Relaxed structures: PdNi2Sn4

Films of PdNi2Sn4 were cut with (001) or (110) faces. Each has the bulk's composition, and bare surfaces. Indices refer to the conventional cell of the ordered crystal (C2/m). The in-plane lattice was held at the bulk's, and all atoms relaxed.

The (110) surface of PdNi2Sn4 (C2/m), 7.8 Å film, relaxed in r2SCAN:
14
Lattice="5.2644 0.0093 0 -1.5954 6.3779 0 0 0 20.1603" pbc="T T F"
Sn 2.17 6.014 6.569
Sn 3.696 3.405 7.252
Ni 1.047 3.839 7.468
Pd -0.065 1.386 8.091
Sn -0.084 5.725 8.749
Ni 2.627 5.244 9.086
Sn 1.509 2.892 9.782
Sn 3.763 1.133 10.379
Ni 1.049 5.159 11.074
Sn 3.76 4.679 11.411
Pd 0.072 2.63 12.069
Ni 4.224 0.187 12.692
Sn 1.575 0.621 12.909
Sn 1.506 4.39 13.592

The (110) surface of PdNi2Sn4 (C2/m), 7.8 Å film, relaxed in PBEsol:
14
Lattice="5.243 0 0 -1.6001 6.3345 0 0 0 20.1603" pbc="T T F"
Sn 2.116 5.994 6.598
Sn 3.648 3.35 7.32
Ni 1.035 3.798 7.489
Pd -0.044 1.375 8.074
Sn -0.09 5.696 8.765
Ni 2.609 5.19 9.09
Sn 1.474 2.855 9.814
Sn 3.769 1.132 10.346
Ni 1.034 5.132 11.071
Sn 3.733 4.626 11.395
Pd 0.044 2.612 12.086
Ni 4.208 0.19 12.671
Sn 1.595 0.638 12.84
Sn 1.527 4.328 13.562
